Relaxed structures from a DFT study of N on O's site in amorphous In-Ga oxide (In:Ga = 1:1)

They can include metastable forms and reference structures, such as a clean host or a free molecule. Learned potentials proposed many of the starting structures, and made any amorphous part.

A periodic cell (Ga36In36NO107, charge +1), relaxed in r2SCAN:
180
Lattice="13.2648 0 0 0 13.2648 0 0 0 13.2648" pbc="T T T"
In 3.848 0.265 0.108
O 7.944 4.622 0.121
Ga 6.919 3.054 0.329
In 3.327 3.383 0.31
O 1.232 3.747 0.437
Ga 6.923 6.064 0.642
O 7.997 7.565 0.612
O 7.694 11.881 0.687
In 7.496 9.649 0.804
O 8.112 1.799 0.896
O 11.834 8.208 0.9
In 12.725 2.547 0.977
O 5.31 3.151 1.138
O 9.55 9.611 1.124
In 4.151 10.028 1.338
O 3.373 5.205 1.414
O 4.521 12.06 1.386
O 2.859 1.528 1.45
O 10.628 2.565 1.549
O 4.18 7.991 1.512
In 0.554 8.488 1.531
O 10.188 5.362 1.641
In 9.953 7.495 1.599
O 1.931 10.157 1.643
In 0.87 12.129 1.599
Ga 10.414 11.229 1.739
Ga 6.303 12.129 1.885
O 13.219 0.751 2.009
O 12.273 11.33 2.285
O 6.439 5.757 2.412
O 9.931 12.932 2.358
In 1.485 4.817 2.463
O 0.788 6.729 2.533
O 6.522 10.392 2.531
O 13.047 3.647 2.752
Ga 10.23 3.85 2.838
O 6.509 0.372 2.866
In 8.447 1.052 2.866
In 4.883 4.215 2.904
Ga 2.442 1.732 3.206
In 11.621 0.356 3.31
O 2.896 3.493 3.417
In 4.222 7.571 3.532
O 9.014 7.512 3.572
O 0.188 9.184 3.63
O 4.131 9.841 3.579
O 10.376 10.219 3.57
O 1.638 12.149 3.586
O 8.9 2.869 3.792
Ga 7.265 6.686 3.767
In 2.114 10.117 3.927
Ga 12.163 10.466 4.043
O 5.911 2.967 4.345
O 4.312 5.631 4.335
O 6.129 7.968 4.338
O 3.486 0.852 4.442
O 10.915 4.508 4.408
In 5.503 0.891 4.631
O 1.016 1.665 4.629
In 0.419 7.16 4.557
O 2.459 7.943 4.648
Ga 9.391 9.131 4.606
In 5.947 10.135 4.597
O 11.354 1.849 4.723
In 12.793 3.48 4.797
O 1.175 5.169 4.809
O 12.371 12.248 4.859
Ga 0.765 13.066 4.89
O 8.864 0.428 5.049
O 7.81 5.455 5.035
In 9.901 6.07 5.291
O 11.793 6.979 5.292
O 7.98 10.128 5.288
O 5.999 12.226 5.319
Ga 9.616 2.115 5.476
Ga 6.921 3.911 5.549
Ga 2.922 5.201 5.46
O 11.9 9.792 5.825
O 2.137 10.132 6.016
In 7.95 12.172 6.09
In 2.612 1.661 6.208
O 9.559 8.102 6.195
O 7.981 2.71 6.463
Ga 2.556 8.312 6.538
O 2.744 3.741 6.617
O 1.535 13.089 6.589
O 3.431 6.562 6.738
O 4.629 1.565 6.84
O 5.812 9.343 6.752
O 12.854 3.948 6.941
O 0.837 7.697 6.926
O 5.744 4.408 6.992
In 11.695 8.081 7.037
In 11.695 11.296 7.115
In 7.814 8.835 7.186
O 10.36 2.473 7.343
O 9.902 5.311 7.265
O 9.475 11.257 7.337
Ga 2.095 11.426 7.253
O 11.78 0.011 7.438
In 5.292 6.405 7.541
O 3.858 11.71 7.676
Ga 1.243 3.839 7.771
Ga 11.191 4.098 7.803
O 7.269 6.88 7.813
Ga 4.949 3.065 7.95
Ga 4.791 10.15 7.992
O 6.927 12.316 8.001
O 3.378 8.935 8.123
In 5.156 0.014 8.171
O 1.464 2.04 8.195
O 0.5 11.344 8.234
Ga 8.041 2.452 8.31
N 8.727 10.375 8.336
Ga 10.574 0.963 8.429
In 0.223 0.301 8.605
Ga 8.596 5.764 8.558
Ga 0.825 6.837 8.557
O 12.268 6.754 8.559
O 11.579 9.66 8.637
O 8.808 0.793 8.836
O 6.292 2.076 8.867
O 1.746 5.261 8.865
O 8.347 4.024 9.29
Ga 8.273 12.151 9.322
O 3.843 3.426 9.418
O 9.564 7.06 9.476
O 11.356 4.255 9.616
O 4.805 6.116 9.584
Ga 10.038 9.991 9.661
O 4.118 0.613 9.804
O 11.747 1.09 9.841
O 5.037 10.212 9.828
O 1.351 8.039 9.888
In 0.047 10.011 9.865
Ga 3.304 5.116 10.004
O 10.076 11.855 9.973
In 2.423 1.937 10.247
In 3.244 9.079 10.236
O 1.384 0.173 10.271
In 11.365 6.258 10.359
O 1.901 10.499 10.817
In 5.457 1.721 10.893
O 0.732 3.075 10.889
O 7.531 5.951 10.862
O 6.995 8.384 10.898
O 7.343 11.658 10.92
In 11.855 2.815 11.039
Ga 5.782 6.891 11.081
Ga 8.689 7.465 11.126
Ga 8.064 4.213 11.232
O 0.012 5.974 11.244
O 9.607 9.157 11.241
Ga 6.282 10.098 11.17
O 12.757 11.625 11.167
O 12.416 8.675 11.287
O 4.163 7.85 11.52
Ga 1.264 12.092 11.477
Ga 0.628 7.631 11.614
In 11.051 12.828 11.581
O 6.743 3.034 11.722
O 2.721 5.069 11.757
O 9.106 0.479 12.026
O 9.676 3.417 11.968
Ga 0.808 4.516 12.049
O 3.61 1.999 12.052
O 10.117 6.413 12.102
Ga 7.546 12.847 12.411
O 5.855 0.377 12.473
O 11.569 1.381 12.64
O 5.519 6.05 12.744
In 11.097 9.512 12.689
O 12.089 4.137 12.768
O 5.76 9.991 12.942
Ga 10.342 4.834 13.119
O 1.62 7.766 13.088
O 1.946 12.546 13.095
Ga 9.733 1.846 13.186
In 3.53 6.742 13.217
O 10.898 11.486 13.19

A periodic cell (Ga36In36NO107, charge +1), relaxed in HSE06:
180
Lattice="13.2648 0 0 0 13.2648 0 0 0 13.2648" pbc="T T T"
In 3.837 0.255 0.109
O 7.911 4.629 0.126
Ga 6.913 3.061 0.34
In 3.312 3.359 0.339
O 1.224 3.737 0.417
Ga 6.915 6.072 0.662
O 7.988 7.57 0.692
O 7.679 11.876 0.688
In 7.489 9.647 0.835
O 8.121 1.819 0.907
O 11.808 8.202 0.926
In 12.725 2.546 0.97
O 5.304 3.16 1.148
O 9.54 9.617 1.136
O 3.352 5.199 1.384
In 4.137 10.024 1.359
O 4.523 12.045 1.366
O 2.865 1.51 1.458
O 10.638 2.583 1.526
O 4.142 7.997 1.531
In 0.539 8.481 1.537
O 10.178 5.365 1.617
In 9.941 7.495 1.632
In 0.868 12.115 1.604
O 1.921 10.142 1.652
Ga 10.435 11.223 1.734
Ga 6.294 12.126 1.883
O 13.188 0.728 1.973
O 12.286 11.294 2.268
O 6.439 5.75 2.432
O 9.948 12.919 2.376
In 1.486 4.829 2.45
O 0.769 6.728 2.536
O 6.517 10.4 2.544
O 13.085 3.626 2.742
Ga 10.214 3.85 2.817
O 6.523 0.364 2.866
In 8.457 1.034 2.855
In 4.887 4.217 2.908
Ga 2.455 1.742 3.212
In 11.631 0.364 3.306
O 2.902 3.502 3.374
In 4.221 7.579 3.543
O 9.018 7.503 3.597
O 0.199 9.184 3.644
O 4.132 9.843 3.593
O 10.393 10.194 3.578
O 1.652 12.136 3.576
O 8.915 2.845 3.779
Ga 7.261 6.679 3.785
In 2.117 10.109 3.937
Ga 12.17 10.467 4.045
O 4.29 5.635 4.311
O 6.126 7.971 4.334
O 3.504 0.879 4.45
O 5.912 2.964 4.357
O 10.925 4.535 4.36
In 5.513 0.886 4.617
O 1.032 1.655 4.61
In 0.422 7.159 4.553
Ga 9.394 9.131 4.617
In 5.952 10.137 4.604
O 11.354 1.861 4.697
O 2.46 7.941 4.657
In 12.785 3.485 4.77
O 1.179 5.179 4.794
O 12.388 12.262 4.822
Ga 0.785 13.062 4.876
O 7.819 5.444 5.039
O 8.855 0.419 5.051
In 9.92 6.073 5.285
O 11.804 6.992 5.302
O 7.985 10.129 5.291
O 6.013 12.234 5.309
Ga 9.614 2.095 5.466
Ga 2.918 5.213 5.456
Ga 6.925 3.902 5.559
O 11.922 9.817 5.843
O 2.168 10.129 6.024
In 7.947 12.17 6.094
In 2.615 1.66 6.212
O 9.569 8.108 6.205
O 7.99 2.71 6.474
Ga 2.562 8.305 6.546
O 2.721 3.738 6.588
O 1.554 13.086 6.57
O 3.463 6.563 6.724
O 5.839 9.389 6.762
O 4.614 1.555 6.869
O 12.854 3.945 6.909
O 0.848 7.694 6.937
O 5.744 4.39 7.004
In 11.712 8.099 7.031
In 11.694 11.291 7.144
O 9.91 5.286 7.239
In 7.82 8.839 7.19
Ga 2.101 11.431 7.25
O 10.38 2.45 7.308
O 9.468 11.25 7.342
O 11.792 13.258 7.456
In 5.293 6.37 7.57
O 3.859 11.7 7.705
Ga 1.238 3.838 7.752
Ga 11.194 4.068 7.772
O 7.264 6.878 7.794
Ga 4.954 3.047 7.969
Ga 4.787 10.137 8.008
O 6.938 12.354 8.001
O 3.394 8.911 8.135
In 5.148 0.004 8.182
O 1.454 2.041 8.184
O 0.516 11.356 8.24
Ga 8.031 2.447 8.32
N 8.738 10.385 8.324
Ga 10.582 0.964 8.421
Ga 8.594 5.744 8.512
In 0.227 0.303 8.624
O 12.261 6.794 8.569
Ga 0.816 6.852 8.573
O 11.586 9.679 8.652
O 8.822 0.805 8.843
O 1.733 5.268 8.843
O 6.293 2.08 8.889
O 8.339 4.03 9.284
Ga 8.268 12.152 9.326
O 3.821 3.44 9.402
O 9.553 7.016 9.453
O 11.37 4.221 9.584
O 4.796 6.116 9.597
Ga 10.037 10.004 9.662
O 4.134 0.64 9.805
O 11.758 1.104 9.822
O 5.033 10.199 9.842
O 1.34 8.05 9.902
In 0.044 10.051 9.888
Ga 3.284 5.125 9.995
O 10.06 11.859 9.99
In 2.434 1.954 10.242
In 3.231 9.088 10.242
O 1.419 0.191 10.26
In 11.347 6.2 10.323
O 1.904 10.52 10.812
In 5.458 1.717 10.917
O 0.741 3.085 10.875
O 7.508 5.951 10.882
O 6.993 8.38 10.903
O 7.334 11.652 10.92
In 11.88 2.805 11.028
Ga 5.77 6.901 11.098
Ga 8.684 7.446 11.083
O 12.771 11.7 11.131
Ga 8.049 4.221 11.242
O 13.245 5.986 11.246
O 9.623 9.122 11.215
Ga 6.277 10.089 11.185
O 12.459 8.763 11.343
O 4.14 7.853 11.517
Ga 1.277 12.118 11.471
Ga 0.608 7.638 11.619
In 11.039 12.823 11.598
O 6.744 3.024 11.732
O 2.695 5.096 11.736
O 9.099 0.47 12.047
O 9.661 3.436 11.972
Ga 0.813 4.526 12.033
O 3.608 2.001 12.062
O 10.117 6.395 12.058
Ga 7.537 12.835 12.413
O 5.844 0.364 12.474
O 11.554 1.388 12.617
O 12.09 4.125 12.744
In 11.062 9.479 12.705
O 5.511 6.097 12.77
O 5.772 9.972 12.958
Ga 10.362 4.843 13.102
O 1.593 7.746 13.1
O 1.944 12.539 13.103
Ga 9.726 1.865 13.17
In 3.515 6.753 13.221
O 10.908 11.458 13.178

A periodic cell (Ga36In36NO107, net moment 1 μB), relaxed in r2SCAN:
180
Lattice="13.2648 0 0 0 13.2648 0 0 0 13.2648" pbc="T T T"
In 3.547 6.769 0.044
In 3.691 0.295 0.145
In 3.313 3.432 0.249
Ga 6.922 3.194 0.322
O 8.055 4.693 0.301
O 1.188 3.744 0.43
In 7.6 9.833 0.678
O 8.069 1.87 0.818
Ga 7.058 6.175 0.78
In 12.655 2.555 0.909
O 8.054 7.747 0.9
O 11.845 8.238 0.929
O 7.766 12.073 0.916
O 9.643 9.917 0.953
O 5.294 3.255 1.11
O 10.529 3 1.223
Ga 10.456 11.559 1.312
O 4.357 12.002 1.328
O 3.304 5.214 1.449
O 2.817 1.61 1.505
O 4.096 8.032 1.642
In 0.544 8.427 1.574
In 0.757 12.108 1.625
O 10.239 5.591 1.732
In 4.008 10.053 1.685
Ga 6.147 12.268 1.746
O 1.808 10.133 1.759
O 13.111 0.734 1.94
In 10.036 7.769 1.948
O 10.004 13.173 2.068
O 6.265 10.383 2.291
In 1.406 4.803 2.441
O 12.075 11.403 2.356
O 6.43 5.8 2.494
O 0.656 6.697 2.61
In 8.336 1.064 2.72
O 12.976 3.614 2.718
O 6.362 0.443 2.826
Ga 10.242 4.006 2.79
In 4.872 4.252 2.888
In 11.599 0.272 3.321
Ga 2.465 1.786 3.278
O 10.467 9.456 3.374
O 2.868 3.568 3.514
O 8.934 2.912 3.62
O 1.564 12.128 3.592
In 4.234 7.587 3.675
O 8.992 7.385 3.83
O 0.141 9.177 3.767
O 4.085 9.886 3.804
Ga 7.251 6.675 3.877
Ga 12.001 10.341 3.96
In 2.023 10.113 4.079
O 5.856 2.971 4.332
O 6.167 8.052 4.344
O 4.34 5.624 4.381
O 3.509 0.861 4.464
O 10.925 4.463 4.454
In 6.072 10.211 4.54
O 1.014 1.638 4.637
O 11.373 1.814 4.617
O 8.892 0.465 4.749
In 5.527 0.891 4.687
In 0.351 7.113 4.655
O 2.406 7.904 4.676
In 12.812 3.404 4.785
O 1.108 5.131 4.807
Ga 9.617 9.066 4.917
O 12.361 12.127 4.877
Ga 0.729 13.058 4.928
O 7.725 5.423 5.158
Ga 9.608 2.163 5.27
In 9.873 6.013 5.306
O 6.186 12.239 5.271
Ga 2.888 5.045 5.376
O 11.707 7.076 5.396
O 8.184 10.185 5.398
Ga 6.819 3.889 5.576
O 11.331 9.862 5.779
In 8.168 12.267 6.044
O 2.225 10.036 6.139
In 2.662 1.555 6.299
O 7.935 2.623 6.341
O 9.454 7.993 6.475
O 1.672 12.986 6.499
O 2.694 3.641 6.577
Ga 2.557 8.189 6.584
O 5.801 9.466 6.609
O 3.362 6.422 6.723
O 4.701 1.425 6.89
O 12.876 3.914 6.921
O 0.797 7.678 6.963
In 11.725 11.493 6.978
O 10.381 2.443 7.08
O 5.695 4.299 7.061
O 9.919 5.269 7.247
In 11.543 8.121 7.177
In 7.66 8.787 7.198
O 12.267 0.22 7.29
Ga 2.142 11.41 7.286
O 9.863 12.443 7.292
In 5.166 6.25 7.647
Ga 11.184 4.002 7.705
Ga 1.247 3.745 7.787
O 7.13 6.826 7.842
O 3.895 11.673 7.781
Ga 4.76 10.064 7.93
O 7.17 12.278 7.942
Ga 10.646 0.834 8.026
Ga 4.984 2.914 8.046
O 3.511 8.713 8.148
O 0.488 11.22 8.122
O 1.503 1.963 8.245
Ga 8.055 2.509 8.187
In 5.336 13.161 8.286
Ga 8.569 5.784 8.453
Ga 0.796 6.799 8.594
O 11.371 9.799 8.599
O 12.246 6.899 8.705
In 0.224 0.218 8.895
O 6.39 2.031 8.874
O 1.692 5.207 8.871
O 9.024 1.156 8.953
N 8.042 9.773 9.041
O 8.325 4.063 9.15
Ga 8.325 12.761 9.35
O 3.796 3.454 9.359
O 11.382 4.177 9.509
O 9.54 6.96 9.474
O 11.628 1.015 9.735
O 4.724 6.123 9.708
Ga 9.83 9.987 9.67
O 5.156 10.09 9.745
O 4.231 0.697 9.772
In 0.016 9.984 9.758
O 1.445 7.986 9.89
Ga 3.231 5.078 10.035
O 9.755 11.793 10.05
O 1.668 0.096 10.291
In 2.526 1.95 10.256
In 3.329 9.031 10.273
In 11.339 6.091 10.391
Ga 6.791 9.884 10.542
O 6.962 12.96 10.554
O 12.813 11.859 10.702
O 1.897 10.433 10.787
O 0.721 3.004 10.881
O 7.493 5.801 10.923
In 5.687 1.399 11.031
In 11.793 2.754 10.961
Ga 8.062 4.069 11.04
O 0.037 5.992 11.203
Ga 5.786 6.761 11.208
Ga 8.725 7.292 11.151
O 7.034 8.168 11.161
O 9.684 9.01 11.237
O 12.572 8.807 11.324
In 11.043 12.853 11.415
Ga 1.277 12.027 11.45
Ga 0.685 7.635 11.601
O 6.698 3.046 11.729
O 4.248 7.913 11.675
O 2.704 5.029 11.798
O 9.602 3.352 11.861
Ga 0.711 4.474 12.03
O 3.647 1.973 12.072
O 10.094 6.288 12.086
O 7.07 10.737 12.12
O 9.144 0.246 12.183
Ga 7.444 12.641 12.391
O 11.534 1.376 12.592
O 12.053 4.151 12.618
In 11.118 9.431 12.665
O 5.778 0.284 12.864
O 5.582 6.083 12.938
O 11.395 11.493 12.983
Ga 9.664 1.803 13.096
O 1.614 7.715 13.131
O 1.81 12.502 13.117
Ga 10.207 4.751 13.255

A periodic cell (Ga36In36NO107, net moment 1 μB), relaxed in HSE06:
180
Lattice="13.2648 0 0 0 13.2648 0 0 0 13.2648" pbc="T T T"
In 3.543 6.782 0.049
In 3.701 0.289 0.15
Ga 6.918 3.189 0.33
In 3.3 3.416 0.261
O 8.032 4.694 0.307
O 1.181 3.736 0.416
In 7.601 9.835 0.691
O 8.085 1.884 0.839
Ga 7.05 6.178 0.792
In 12.656 2.561 0.907
O 8.04 7.754 0.925
O 11.833 8.249 0.942
O 7.753 12.062 0.91
O 9.637 9.9 0.97
O 5.289 3.269 1.113
O 10.545 2.999 1.226
Ga 10.463 11.534 1.331
O 4.384 11.974 1.292
O 3.292 5.211 1.419
O 2.826 1.591 1.506
In 0.537 8.416 1.573
In 0.769 12.099 1.629
O 10.223 5.594 1.711
O 4.081 8.041 1.652
In 3.991 10.054 1.704
O 1.801 10.117 1.766
Ga 6.154 12.245 1.768
O 13.092 0.715 1.907
In 10.024 7.774 1.952
O 9.989 13.111 2.145
O 6.276 10.378 2.312
O 12.099 11.379 2.337
In 1.418 4.813 2.436
O 6.43 5.803 2.507
O 0.663 6.699 2.616
In 8.344 1.057 2.727
O 13.033 3.589 2.716
O 6.374 0.432 2.824
Ga 10.21 4.011 2.773
In 4.873 4.252 2.891
In 11.618 0.276 3.311
Ga 2.468 1.796 3.275
O 10.474 9.457 3.389
O 2.874 3.571 3.477
O 8.935 2.905 3.621
O 1.577 12.11 3.584
In 4.233 7.591 3.677
O 9 7.386 3.838
O 0.149 9.174 3.777
O 4.084 9.889 3.809
Ga 7.255 6.68 3.886
Ga 12.013 10.339 3.955
In 2.024 10.1 4.089
O 5.859 2.967 4.338
O 6.159 8.051 4.348
O 10.939 4.492 4.406
O 4.315 5.629 4.355
O 3.515 0.884 4.466
O 1.017 1.625 4.619
O 11.363 1.82 4.589
In 6.071 10.204 4.553
In 5.525 0.883 4.668
In 0.358 7.113 4.656
O 2.414 7.906 4.688
O 8.841 0.483 4.773
In 12.802 3.404 4.764
O 1.118 5.143 4.803
Ga 9.623 9.079 4.928
O 12.373 12.137 4.856
Ga 0.752 13.048 4.914
O 7.735 5.421 5.152
Ga 9.602 2.151 5.271
In 9.894 6.017 5.298
O 6.188 12.236 5.252
Ga 2.887 5.072 5.389
O 11.722 7.08 5.415
O 8.187 10.187 5.41
Ga 6.827 3.888 5.574
O 11.348 9.871 5.785
O 2.224 10.04 6.142
In 8.155 12.266 6.051
In 2.657 1.559 6.295
O 7.955 2.656 6.357
O 9.465 8.005 6.48
O 1.69 12.983 6.482
O 2.681 3.642 6.558
Ga 2.56 8.193 6.594
O 5.823 9.481 6.63
O 3.401 6.437 6.722
O 4.684 1.424 6.898
O 12.877 3.902 6.898
O 0.812 7.669 6.972
In 11.726 11.497 6.974
O 10.405 2.422 7.061
O 5.691 4.288 7.056
O 9.928 5.251 7.226
In 11.549 8.132 7.181
In 7.667 8.777 7.205
O 12.268 0.198 7.313
Ga 2.143 11.413 7.289
O 9.866 12.441 7.272
Ga 11.19 3.982 7.689
In 5.182 6.222 7.665
Ga 1.245 3.745 7.774
O 7.138 6.814 7.823
O 3.897 11.669 7.79
Ga 4.761 10.062 7.94
O 7.158 12.32 7.94
Ga 10.641 0.824 8.022
Ga 4.977 2.908 8.046
O 0.497 11.232 8.137
O 1.499 1.966 8.238
Ga 8.041 2.514 8.196
O 3.498 8.733 8.158
In 5.317 13.168 8.282
Ga 8.579 5.768 8.427
Ga 0.792 6.811 8.607
O 11.378 9.811 8.605
O 12.244 6.925 8.715
In 0.216 0.23 8.912
O 9.02 1.159 8.937
O 6.382 2.04 8.877
O 1.684 5.213 8.855
N 8.048 9.763 9.044
O 8.32 4.066 9.156
O 3.777 3.456 9.343
Ga 8.311 12.777 9.353
O 11.391 4.16 9.494
O 9.538 6.927 9.465
O 11.622 1.016 9.736
O 4.725 6.108 9.709
Ga 9.837 10.001 9.674
O 4.237 0.711 9.773
In 0.013 10.018 9.778
O 5.157 10.08 9.752
O 1.442 7.989 9.904
Ga 3.22 5.078 10.026
O 9.746 11.805 10.043
O 1.658 0.116 10.299
In 2.53 1.955 10.257
In 3.319 9.042 10.276
In 11.334 6.065 10.369
Ga 6.789 9.876 10.55
O 6.962 12.96 10.563
O 12.816 11.881 10.729
O 1.905 10.454 10.774
O 0.721 3.008 10.868
O 7.48 5.799 10.941
In 5.687 1.394 11.035
In 11.812 2.75 10.956
Ga 8.049 4.074 11.048
Ga 8.724 7.279 11.129
O 7.037 8.158 11.14
O 0.015 5.999 11.212
Ga 5.778 6.764 11.213
O 9.704 8.993 11.221
O 12.602 8.859 11.358
In 11.026 12.859 11.423
Ga 1.288 12.041 11.454
Ga 0.673 7.639 11.604
O 6.705 3.027 11.736
O 4.224 7.901 11.659
O 2.687 5.025 11.78
O 9.592 3.37 11.869
Ga 0.72 4.476 12.018
O 3.634 1.969 12.08
O 10.097 6.278 12.058
O 7.083 10.723 12.126
O 9.133 0.259 12.188
Ga 7.437 12.637 12.396
O 11.521 1.385 12.58
O 12.052 4.14 12.607
In 11.106 9.423 12.669
O 5.771 0.29 12.85
O 5.575 6.121 12.95
O 11.334 11.482 12.971
Ga 9.656 1.824 13.081
O 1.602 7.703 13.136
O 1.825 12.487 13.127
Ga 10.22 4.758 13.239

A periodic cell (Ga36In36O108), relaxed in r2SCAN:
180
Lattice="13.2648 0 0 0 13.2648 0 0 0 13.2648" pbc="T T T"
In 3.566 6.788 0.048
In 3.641 0.299 0.144
Ga 6.951 3.21 0.338
In 3.337 3.451 0.251
O 8.075 4.706 0.315
O 1.209 3.76 0.432
In 7.617 9.842 0.666
O 8.095 1.875 0.811
Ga 7.074 6.187 0.788
In 12.682 2.562 0.91
O 8.069 7.754 0.913
O 11.865 8.246 0.925
O 7.817 12.07 0.879
O 9.662 9.913 0.957
O 5.316 3.262 1.115
O 10.554 3.012 1.224
Ga 10.458 11.568 1.3
O 4.292 12.059 1.384
O 2.812 1.641 1.504
O 3.326 5.229 1.454
O 4.098 8.053 1.642
In 0.563 8.441 1.571
In 0.765 12.106 1.632
Ga 6.128 12.386 1.559
O 10.259 5.603 1.736
In 4.045 10.082 1.693
O 1.825 10.146 1.762
O 13.137 0.742 1.948
In 10.054 7.782 1.951
O 10.024 13.191 2.051
O 6.238 10.429 2.199
O 12.08 11.411 2.349
In 1.425 4.821 2.443
O 6.447 5.81 2.501
O 0.668 6.711 2.608
In 8.356 1.069 2.716
O 13.007 3.619 2.72
O 6.381 0.462 2.769
Ga 10.25 4.018 2.789
In 4.887 4.266 2.892
In 11.611 0.282 3.316
Ga 2.46 1.804 3.278
O 10.485 9.459 3.378
O 2.882 3.583 3.524
O 8.941 2.926 3.618
O 1.564 12.134 3.605
In 4.251 7.604 3.672
O 9.011 7.395 3.844
O 0.158 9.191 3.769
O 4.11 9.895 3.811
Ga 7.268 6.69 3.882
Ga 12.016 10.353 3.956
In 2.045 10.123 4.077
O 5.866 2.977 4.332
O 6.189 8.083 4.323
O 4.358 5.643 4.383
O 3.512 0.873 4.455
O 10.937 4.475 4.452
In 6.109 10.239 4.49
In 5.531 0.887 4.623
O 1.022 1.649 4.646
O 11.386 1.831 4.604
O 8.92 0.475 4.739
In 0.363 7.13 4.652
O 2.421 7.916 4.675
In 12.825 3.419 4.785
O 1.122 5.15 4.809
Ga 9.637 9.08 4.925
O 12.359 12.139 4.875
Ga 0.729 13.067 4.938
O 7.732 5.437 5.167
O 6.202 12.253 5.22
Ga 9.623 2.176 5.266
In 9.885 6.021 5.309
Ga 2.902 5.061 5.375
O 11.717 7.084 5.401
O 8.211 10.209 5.392
Ga 6.831 3.894 5.576
O 11.35 9.868 5.778
In 8.168 12.292 6.03
O 2.258 10.049 6.138
In 2.669 1.572 6.29
O 7.946 2.629 6.342
O 9.469 8.023 6.499
O 1.676 13 6.511
O 2.708 3.659 6.579
Ga 2.575 8.201 6.581
O 5.864 9.515 6.611
O 3.377 6.435 6.726
O 4.69 1.454 6.9
O 12.89 3.927 6.921
O 0.814 7.697 6.966
In 11.714 11.501 6.978
O 10.401 2.451 7.07
O 5.713 4.325 7.062
O 9.931 5.279 7.247
In 11.563 8.128 7.181
In 7.692 8.818 7.228
O 12.263 0.226 7.277
Ga 2.149 11.417 7.288
O 9.852 12.45 7.311
Ga 11.195 4.009 7.704
In 5.184 6.278 7.65
Ga 1.261 3.759 7.787
O 3.896 11.685 7.805
O 7.147 6.861 7.87
Ga 4.787 10.088 7.911
O 7.15 12.379 7.896
Ga 10.649 0.85 8.027
Ga 4.989 2.946 8.04
O 3.554 8.721 8.135
O 0.485 11.217 8.105
O 1.517 1.977 8.244
Ga 8.043 2.501 8.189
In 5.319 13.204 8.291
Ga 8.579 5.785 8.457
Ga 0.817 6.811 8.594
O 11.354 9.804 8.595
O 12.269 6.919 8.716
In 0.241 0.237 8.864
O 6.377 2.053 8.889
O 1.708 5.217 8.873
O 9.032 1.165 8.958
O 8.088 9.806 9.032
O 8.339 4.057 9.143
Ga 8.332 12.747 9.299
O 3.8 3.455 9.365
O 11.409 4.178 9.507
O 9.564 6.94 9.484
O 11.646 1.021 9.728
O 4.742 6.12 9.709
In 0.029 9.981 9.742
Ga 9.828 9.982 9.679
O 5.239 10.06 9.712
O 4.243 0.662 9.837
O 1.476 7.996 9.886
Ga 3.244 5.083 10.037
O 9.74 11.783 10.056
O 1.656 0.112 10.286
In 2.548 1.95 10.262
In 3.368 9.042 10.258
In 11.362 6.089 10.395
Ga 6.865 9.832 10.508
O 6.997 12.981 10.551
O 1.93 10.45 10.75
O 12.819 11.846 10.688
O 0.75 3.012 10.887
O 7.507 5.78 10.927
In 11.822 2.758 10.962
Ga 8.077 4.048 11.031
In 5.712 1.371 11.073
O 0.062 6.003 11.201
Ga 5.803 6.748 11.212
Ga 8.744 7.275 11.154
O 7.057 8.144 11.184
O 9.694 9.001 11.232
O 12.596 8.818 11.32
Ga 1.279 12.026 11.429
In 11.063 12.857 11.396
Ga 0.71 7.648 11.596
O 6.721 3.024 11.746
O 4.268 7.918 11.667
O 2.728 5.033 11.803
O 9.623 3.362 11.864
Ga 0.731 4.486 12.034
O 3.684 1.971 12.088
O 10.118 6.297 12.094
O 7.191 10.721 12.057
O 9.189 0.27 12.164
Ga 7.535 12.61 12.343
O 11.568 1.384 12.592
O 12.074 4.161 12.614
In 11.13 9.432 12.659
O 5.799 0.18 12.928
O 5.595 6.085 12.946
O 11.392 11.497 12.969
Ga 9.697 1.815 13.099
O 1.633 7.727 13.128
O 1.782 12.509 13.102
Ga 10.229 4.761 13.258
